Relaxed point defects in Y3Ge5 (Fdd2)

Each is one defect in a periodic cell, named by the atoms that it adds and removes. Nearby atoms may have rearranged, and its site needn't be the most stable one. Unless it was free, the lattice is the bulk crystal's, which may come from another functional.

In in place of one Y atom (Ge30InY17), relaxed in PBEsol:
48
Lattice="-8.5501 0 6.8039 0 8.5688 -6.8039 -17.1002 17.1376 -13.6078" pbc="T T T"
Ge -16.789 20.283 -14.902
Ge -20.303 22.529 -14.919
Y -17.094 17.154 -13.615
Y -19.831 20.01 -13.516
Y -22.9 22.834 -13.507
Ge -17.085 19.922 -12.414
Ge -15.292 18.222 -11.552
Ge -13.138 16.003 -11.507
Ge -24.189 21.452 -10.752
Y -12.793 12.853 -10.198
Y -7.132 12.864 -10.194
Y -15.75 15.75 -10.12
Y -18.436 18.542 -10.095
Ge -18.536 15.62 -9.06
Ge -12.806 15.632 -9.017
Ge -21.383 18.633 -9.015
Ge -5.236 11.817 -8.176
Ge -14.608 13.958 -8.139
Ge -11.047 11.688 -8.044
Ge -17.134 17.14 -7.584
Ge -22.809 17.141 -7.499
Y -5.7 8.58 -6.809
In -8.329 11.421 -6.752
Y -19.958 17.121 -6.82
Y -14.194 11.463 -6.718
Y -17.18 14.253 -6.718
Y -11.502 14.251 -6.691
Ge -11.475 11.361 -5.592
Ge -19.933 14.336 -5.631
Ge -14.266 14.343 -5.622
Ge -7.472 7.478 -4.732
Ge -1.791 7.498 -4.737
Ge -9.648 9.768 -4.738
Ge -18.51 12.847 -4.116
Ge -12.85 12.865 -4.072
Y -10.043 7.165 -3.313
Y -4.36 7.177 -3.311
Y -12.734 9.951 -3.3
Ge -15.622 10.063 -2.259
Ge -7.127 7.1 -2.229
Ge -9.983 10.023 -2.229
Ge -8.845 5.413 -1.23
Ge -11.399 8.551 -0.655
Ge -5.678 2.847 1.161
Ge -8.585 5.78 1.237
Ge -3.957 1.147 2.103
Y -9.986 4.255 3.396
Y -7.039 1.421 3.488

In in place of one Ge atom (Ge29InY18), relaxed in PBEsol:
48
Lattice="-8.5501 0 6.8039 0 8.5688 -6.8039 -17.1002 17.1376 -13.6078" pbc="T T T"
Ge -16.773 20.263 -14.937
Ge -20.28 22.552 -14.918
Y -19.869 20.018 -13.526
Ge -17.114 19.923 -12.423
Ge -13.162 15.985 -11.5
Ge -15.331 18.266 -11.525
Ge -24.228 21.422 -10.849
Y -12.825 12.853 -10.2
Y -15.753 15.737 -10.138
Y -18.447 18.538 -10.138
Ge -18.535 15.633 -9.029
Ge -12.806 15.653 -9.026
Ge -21.394 18.622 -9.026
Ge -11.064 11.706 -8.116
Ge -5.37 11.723 -8.114
Ge -14.586 14 -8.116
Ge -22.836 17.143 -7.489
In -17.1 17.138 -7.348
Y -5.595 8.585 -6.798
Y -20.055 17.121 -6.798
Y -14.18 11.462 -6.731
Y -8.461 11.554 -6.697
Y -17.19 14.152 -6.697
Y -11.47 14.245 -6.731
Ge -11.423 11.364 -5.628
Ge -19.936 14.326 -5.62
Ge -14.227 14.343 -5.628
Ge -7.459 7.452 -4.764
Ge -9.641 9.685 -4.764
Ge -1.769 7.441 -4.722
Ge -12.825 12.853 -4.061
Ge -18.522 12.853 -4.045
Y -15.671 12.859 -3.411
Y -10.049 7.182 -3.336
Y -4.358 7.175 -3.319
Y -12.742 9.963 -3.319
Ge -7.11 7.085 -2.237
Ge -15.666 10.074 -2.225
Ge -9.99 10.052 -2.237
Ge -8.877 5.444 -1.329
Ge -11.364 8.564 -0.685
Y -8.55 8.569 -0.004
Y -5.781 5.689 0.082
Ge -5.715 2.811 1.183
Ge -8.536 5.783 1.185
Ge -3.938 1.152 2.107
Y -9.979 4.278 3.393
Y -7.051 1.387 3.468
